Relaxed structures from a DFT study of an O vacancy near the interface of orthorhombic Hf0.5Zr0.5O2(100) on amorphous SiO2

They can include metastable forms and reference structures, such as a clean host or a free molecule. Learned potentials proposed many of the starting structures, and made any amorphous part.

A periodic cell (Hf50O347Si74Zr50), relaxed in HSE06:
521
Lattice="11.3553 11.343 0 -11.2586 11.343 0 0 0 25.8547" pbc="T T T"
O -1.612 7.994 0.041
O -1.562 19.321 0.022
O 2.878 6.016 0.121
O -0.088 10.246 0.093
O -0.029 21.589 0.061
O -6.344 7.654 0.241
O -4.513 12.413 0.175
O 6.799 12.418 0.189
O 2.933 17.346 0.161
O 0.367 6.805 0.29
O 4.976 7.657 0.251
O -4.034 8.854 0.253
O 7.287 8.854 0.271
O -1.947 13.24 0.303
O 9.372 13.236 0.281
O 0.403 18.123 0.317
O -8.821 10.949 0.376
O 2.467 10.941 0.412
O -6.364 15.486 0.411
O 4.954 15.484 0.414
Zr -8.842 13.204 0.936
Zr -2.19 4.141 0.955
Hf 1.098 5.003 0.958
Zr 2.464 13.181 0.969
Zr -2.141 15.468 0.968
Hf 1.147 16.317 0.961
Hf -7.738 9.306 1.069
Hf 3.582 9.314 1.078
Zr -0.006 8.582 1.236
Zr 0.041 19.927 1.212
Zr 4.642 5.852 1.291
Zr -4.471 10.696 1.284
Zr 6.842 10.697 1.287
Zr 4.697 17.19 1.303
Hf -3.084 7.406 1.41
Hf 10.518 11.947 1.436
Hf -5.348 14.133 1.367
Hf 5.965 14.132 1.372
Hf -3.029 18.739 1.411
Hf -0.798 11.948 1.454
O -0.394 3.733 1.846
O -2.517 10.756 1.761
O 8.798 10.754 1.754
O -7.022 12.966 1.78
O 4.294 12.968 1.796
O -4.718 6.211 1.88
O 1.878 8.472 1.889
O -0.345 15.062 1.858
O -4.671 17.547 1.877
O 1.915 19.812 1.89
O 2.017 3.413 2.437
O -5.99 10.098 2.404
O 5.324 10.098 2.409
O -3.575 14.675 2.44
O 7.739 14.678 2.435
O 0.934 1.099 2.455
O 0.98 12.439 2.473
O 2.065 14.755 2.452
O -2.421 5.62 2.591
O 3.182 5.595 2.634
O -1.413 7.938 2.579
O -2.372 16.958 2.599
O -1.354 19.276 2.569
O -7.15 7.924 2.666
O 4.164 7.922 2.671
O -0.282 10.236 2.713
O -4.788 12.375 2.75
O 3.25 16.935 2.659
O -0.228 21.578 2.695
O 6.528 12.373 2.754
O 0.695 6.189 2.922
O 0.754 17.51 2.937
O -3.825 8.708 2.96
O 7.49 8.699 2.967
O -8.291 10.746 3.034
O 3.022 10.753 3.048
O -5.971 15.401 3.003
O 5.343 15.398 3.008
O -1.51 1.639 3.099
O -1.466 12.983 3.115
Zr 0.256 2.855 3.611
Zr 2.427 7.341 3.622
Zr -6.672 11.86 3.614
Zr 4.646 11.864 3.626
Zr 0.306 14.197 3.628
Zr 2.472 18.678 3.621
Zr -4.249 5.125 3.658
Zr -2.043 9.703 3.737
Zr 9.27 9.701 3.729
Zr -4.203 16.468 3.658
Hf 3.427 4.09 4.01
Hf -1.004 6.309 4.025
Hf -5.656 8.602 3.967
Hf 5.657 8.6 3.971
Hf -10.05 10.89 3.984
Hf 1.26 10.89 3.994
Hf -3.311 13.165 4.028
Hf 8.004 13.165 4.023
Hf 3.479 15.431 4.024
Hf -0.951 17.65 4.026
O -0.953 4.256 4.524
O -5.467 6.548 4.48
O 5.84 6.547 4.481
O 1.263 8.805 4.51
O -3.198 11.117 4.537
O 8.114 11.114 4.533
O -7.744 13.348 4.463
O 3.566 13.345 4.474
O -0.904 15.598 4.532
O 1.311 20.148 4.508
O 0.517 1.292 5.026
O -6.234 10.356 5.026
O 5.076 10.353 5.032
O 0.565 12.634 5.036
O 2.763 5.825 5.108
O -1.73 8.102 5.064
O -3.955 14.913 5.063
O 7.355 14.911 5.059
O 2.809 17.169 5.121
O -1.679 19.445 5.059
O 1.686 3.561 5.227
O -2.828 5.833 5.224
O 1.737 14.901 5.238
O -2.778 17.176 5.228
O -7.351 8.089 5.268
O 3.958 8.088 5.272
O -0.584 10.384 5.284
O -5.056 12.647 5.347
O 6.252 12.645 5.344
O -0.533 21.728 5.275
O 0.198 6.545 5.712
O -4.328 8.837 5.665
O 6.98 8.835 5.669
O -8.821 11.106 5.711
O 2.486 11.103 5.721
O -6.566 15.618 5.708
O 4.745 15.62 5.713
O 0.245 17.888 5.717
O -2.078 13.383 5.757
O 9.233 13.382 5.751
Zr -2.194 4.09 6.3
Zr 4.581 6.35 6.284
Zr 0.08 8.639 6.276
Zr -4.448 10.899 6.29
Zr 6.862 10.898 6.29
Zr -8.947 13.154 6.281
Zr 2.361 13.151 6.291
Zr -2.146 15.434 6.304
Zr 4.626 17.697 6.285
Zr 0.13 19.982 6.273
Hf -3.184 7.438 6.595
Hf -7.655 9.691 6.612
Hf 3.656 9.69 6.617
Hf -0.891 11.986 6.617
Hf 10.419 11.985 6.611
Hf -3.132 18.779 6.595
Hf 1.367 5.144 6.654
Hf -5.399 14.235 6.664
Hf 5.91 14.233 6.665
Hf 1.415 16.488 6.66
O -4.879 6.257 7.114
O 1.925 8.586 7.14
O -4.829 17.598 7.116
O 1.974 19.927 7.137
O -0.359 4.002 7.172
O -2.629 10.858 7.185
O 8.682 10.857 7.181
O -7.124 13.109 7.19
O 4.186 13.108 7.195
O -0.311 15.345 7.179
O 0.83 1.149 7.591
O -1.411 7.97 7.643
O -5.901 10.252 7.648
O 0.877 12.489 7.595
O -1.361 19.312 7.642
O 3.145 5.678 7.682
O 5.411 10.251 7.651
O -3.63 14.793 7.721
O 7.677 14.793 7.715
O 3.196 17.02 7.691
O -2.533 5.705 7.843
O -0.272 10.231 7.833
O -2.482 17.047 7.848
O -0.221 21.575 7.828
O 1.99 3.41 7.933
O -7.035 7.998 7.868
O 4.273 7.997 7.873
O 2.038 14.752 7.941
O -4.737 12.521 7.987
O 6.573 12.519 7.982
O 0.76 6.289 8.335
O -3.784 8.592 8.32
O 7.526 8.591 8.321
O 0.811 17.632 8.339
O -1.529 1.777 8.417
O -8.235 10.841 8.369
O 3.076 10.841 8.372
O -1.48 13.121 8.423
O -6.01 15.326 8.415
O 5.296 15.324 8.416
Zr 0.183 2.897 8.947
Zr -4.365 5.234 8.911
Zr 2.504 7.445 8.88
Zr -2.08 9.752 8.887
Zr 9.229 9.751 8.885
Zr -4.312 16.576 8.915
Zr 2.553 18.791 8.88
Zr -6.514 11.997 8.959
Zr 4.798 11.996 8.961
Zr 0.233 14.238 8.953
Hf -10.082 10.836 9.147
Hf 1.228 10.831 9.147
Hf -1.094 6.433 9.179
Hf -1.042 17.775 9.184
Hf 3.43 4.048 9.347
Hf -5.6 8.722 9.285
Hf 5.71 8.72 9.288
Hf 7.987 13.283 9.348
Hf 3.476 15.397 9.35
Hf -3.321 13.285 9.353
O -5.6 6.629 9.681
O 5.716 6.629 9.686
O 1.219 8.782 9.659
O 1.266 20.127 9.655
O -0.983 4.372 9.827
O -0.928 15.714 9.838
O -2.993 11.297 9.978
O 8.31 11.293 9.973
O -7.716 13.326 9.995
O 3.6 13.33 9.999
O 0.644 1.23 10.102
O 0.704 12.571 10.097
O 2.74 5.839 10.246
O -1.701 8.172 10.231
O -6.127 10.487 10.236
O 5.179 10.483 10.24
O -1.649 19.514 10.23
O 2.783 17.187 10.254
O -2.888 5.988 10.4
O -0.583 10.393 10.367
O -3.942 15.066 10.412
O 7.359 15.063 10.401
O -2.833 17.328 10.406
O -0.537 21.738 10.364
O -7.411 8.221 10.544
O 3.899 8.215 10.55
O 1.611 3.556 10.618
O -5.052 12.815 10.635
O 6.252 12.81 10.627
O 1.662 14.9 10.63
O -4.277 8.98 10.937
O 7.031 8.974 10.941
O 0.012 6.574 11.008
O -6.583 15.664 11.04
O 4.718 15.673 11.042
O 0.063 17.912 11.015
O -2.141 2.23 11.138
O -9.035 10.861 11.119
O 2.279 10.857 11.119
O -2.088 13.574 11.143
Zr 4.466 6.418 11.441
Zr 0.127 8.681 11.448
Zr 4.504 17.77 11.44
Zr 0.177 20.025 11.444
Zr -2.262 4.293 11.492
Zr -9.08 12.907 11.512
Zr 2.234 12.905 11.51
Zr -2.203 15.635 11.502
Zr -4.567 10.983 11.681
Zr 6.743 10.979 11.68
Hf -1.276 11.77 11.666
Hf 10.034 11.772 11.667
Hf 1.232 5.277 11.838
Hf -3.074 7.578 11.831
Hf -3.021 18.915 11.833
Hf 1.281 16.62 11.858
O -4.924 6.418 12.143
Hf -5.34 14.407 12.107
Hf 5.949 14.399 12.094
O 6.392 6.392 12.153
O 1.815 8.257 12.29
Hf -7.963 9.519 12.322
Hf 3.35 9.513 12.316
O 1.863 19.603 12.291
O -0.44 4.003 12.512
O -0.391 15.339 12.544
O 0.27 1.5 12.607
O -2.855 11.148 12.595
O 8.455 11.145 12.593
O 0.33 12.839 12.59
O 3.005 5.828 12.813
O 3.053 17.184 12.829
O -1.423 8.21 12.882
O -0.349 10.353 12.95
O -1.363 19.542 12.878
O -0.299 21.689 12.943
O -2.538 5.823 12.991
O -7.798 12.349 12.969
O 3.511 12.347 12.972
O -2.47 17.166 12.998
O -6.144 10.411 13.073
O 5.163 10.406 13.077
O -5.185 12.628 13.138
O 6.123 12.624 13.13
O -6.695 7.771 13.172
O 4.624 7.751 13.177
O -3.793 15.171 13.232
O 7.487 15.175 13.203
O 1.905 3.286 13.255
O 1.955 14.632 13.27
Si 0.29 2.888 13.411
Si 0.348 14.211 13.419
O -4.019 8.316 13.527
O 7.293 8.304 13.523
Si -5.205 7.275 13.559
Si 6.114 7.253 13.567
O -6.716 14.785 13.56
O 4.586 14.78 13.564
O 0.803 5.852 13.759
Si -6.476 11.86 13.779
Si 4.835 11.86 13.779
O 0.855 17.206 13.778
Si -0.982 9.303 14.023
Si -0.927 20.636 14.018
Si -3.525 5.173 14.126
O -8.602 9.874 14.188
O 2.701 9.868 14.182
Si -3.434 16.515 14.152
Si 2.278 6.128 14.303
Si 2.329 17.488 14.324
Si 3.176 3.524 14.366
Si 3.226 14.87 14.382
O -4.843 6.049 14.594
O -4.759 17.385 14.613
O 0.296 8.736 14.814
O 0.35 20.09 14.823
O -0.221 2.711 14.881
O -0.145 13.966 14.885
O -2.108 9.634 15.138
O 9.196 9.592 15.127
O 2.903 4.9 15.155
O 2.531 7.443 15.173
Si 1.869 8.924 15.173
O 2.956 16.252 15.166
O 2.571 18.804 15.204
Si 1.916 20.293 15.195
O -6.519 11.989 15.407
O 4.803 12.004 15.406
O -2.679 4.963 15.479
O -8.369 13.72 15.469
O 2.938 13.72 15.485
O -2.565 16.332 15.501
O -10.864 11.689 16.019
O 0.436 11.599 16.111
Si -0.188 1.83 16.232
Si -0.144 13.091 16.238
O -1.89 7.348 16.385
Si -7.15 13.162 16.364
Si 4.167 13.167 16.372
O -6.117 14.415 16.537
O 5.163 14.452 16.541
O -1.732 18.696 16.479
Si -2.134 8.936 16.616
O -1.704 12.962 16.616
O 9.618 12.992 16.641
Si -2.046 20.289 16.627
Si -1.956 5.768 16.693
O 1.786 9.484 16.707
Si -1.834 17.105 16.739
O 1.817 20.916 16.71
O -0.542 5.043 16.983
O -0.437 16.343 17.057
Si 0.546 10.393 17.207
Si 0.586 21.866 17.164
O 0.596 2.725 17.331
O 0.648 13.968 17.338
O -3.537 9.171 17.445
O 7.785 9.153 17.418
O -0.861 9.583 17.4
O 7.581 14.4 17.419
O -0.82 21.055 17.381
O -3.746 14.241 17.529
Si -5.202 14.841 17.8
Si 6.102 14.892 17.78
O 3.718 12.74 17.876
O -7.645 12.769 17.862
Si 8.826 13.542 17.93
Si -2.441 13.438 17.966
Si -0.195 3.914 18.104
O -2.693 5.582 18.102
Si -0.121 15.156 18.13
O -5.135 16.434 18.106
O -2.61 16.886 18.123
O 6.13 16.474 18.151
O -10.503 11.355 18.532
O 0.859 11.049 18.649
O -1.5 3.161 18.744
O -2.778 12.116 18.801
O 8.275 12.28 18.751
O -1.445 14.442 18.755
Si -4.274 8.91 18.898
Si 7.097 8.914 18.897
Si -3.992 5.803 18.999
Si -3.932 17.127 18.979
O -5.785 14.085 19.095
O 5.594 14.069 19.069
O 7.275 7.358 19.238
O -5.892 9.036 19.163
O 5.5 9.109 19.24
O 0.678 4.583 19.256
O -4.035 7.372 19.276
Si -7.121 13.22 19.348
O 0.781 15.669 19.334
Si 4.277 13.184 19.353
O 1.256 7.175 19.705
O 1.322 18.223 19.688
O 7.889 9.915 19.892
O -3.621 9.934 19.959
O 0.59 20.687 20.018
Si 0.389 22.271 20.019
Si 0.451 10.568 20.148
Si -2.622 11.19 20.107
Si 8.552 11.375 20.052
O -6.71 11.888 20.132
O 4.714 11.871 20.158
Si 1.19 5.665 20.314
O -1.158 10.567 20.294
O 10.118 11.256 20.303
O -3.854 5.065 20.42
O -8.249 8.7 20.417
O 3.325 14.008 20.39
O -8.073 14.08 20.359
O -3.84 16.399 20.406
Si 1.242 16.768 20.385
O 3.118 8.828 20.532
Si 1.51 8.527 20.605
Si -6.647 8.777 20.597
Si 1.572 19.56 20.561
Si 4.733 8.849 20.672
O 2.662 5.243 20.817
O 2.715 16.455 20.931
O -10.118 11.681 21.148
O 0.973 11.677 21.21
O -2.995 12.14 21.348
O 7.956 12.159 21.304
O -6.214 15.656 21.269
O 5.139 15.654 21.26
Si 3.487 3.987 21.389
O -6.122 7.444 21.358
O 5.235 7.482 21.385
Si 3.614 15.236 21.443
O 0.221 5.696 21.614
O -6.283 9.932 21.67
Si -6.564 11.506 21.698
Si 4.729 11.536 21.747
Si -4.69 15.914 21.684
Si 6.644 15.954 21.707
O 0.262 16.844 21.677
O 5.148 9.988 21.756
O 0.885 8.175 22.081
O 1.068 19.289 22.08
O -3.988 14.546 22.165
O 7.326 14.607 22.257
O 3.29 11.739 22.387
O -5.378 12.327 22.41
Si -3.898 12.955 22.385
Si 7.269 13.014 22.449
O -7.911 11.833 22.483
Si -9.505 11.963 22.599
Si 1.718 11.95 22.602
O 5.745 12.493 22.562
O -4.796 5.777 22.831
Si 0.422 6.784 22.804
O -4.746 17.07 22.825
Si 0.5 17.962 22.834
Si -5.834 7.023 22.897
Si 5.511 7.004 22.91
O 3.191 3.765 22.974
O 3.369 14.994 23.03
O 1.358 2.082 23.169
O 1.413 13.432 23.177
O 4.138 6.683 23.677
O -0.922 6.802 23.691
O -10.021 10.88 23.697
O 1.246 10.883 23.732
O 4.157 18.019 23.671
O -0.856 18.091 23.694
O 1.637 6.402 23.774
O -5.131 8.224 23.752
O 6.233 8.183 23.78
O 8.115 12.739 23.804
O -3.149 12.764 23.808
O 1.677 17.59 23.855
Si 2.44 2.885 24.114
Si 2.523 14.172 24.143
Si 2.861 6.993 24.656
Si 2.892 18.294 24.676
O 3.339 13.076 24.983
O -7.953 13.167 24.957
O 2.735 8.514 25.177
O 2.738 19.821 25.177
Si -1.113 6.465 25.28
Si -5.416 8.681 25.258
Si 5.911 8.675 25.267
Si -10.139 11.084 25.279
Si 1.155 11.085 25.31
Si -3.323 13.258 25.304
Si 7.986 13.254 25.302
Si -1.06 17.782 25.287
O 1.809 3.604 25.48
O -0.626 4.829 25.544
O 1.901 14.915 25.501
O -0.572 16.141 25.55
O -6.084 10.105 25.644
O 5.245 10.104 25.642
O -3.815 14.756 25.665
O 7.5 14.755 25.659
O 0.603 1.207 25.784
O -2.665 5.914 25.83
O 0.638 12.552 25.811
O -2.608 17.238 25.841
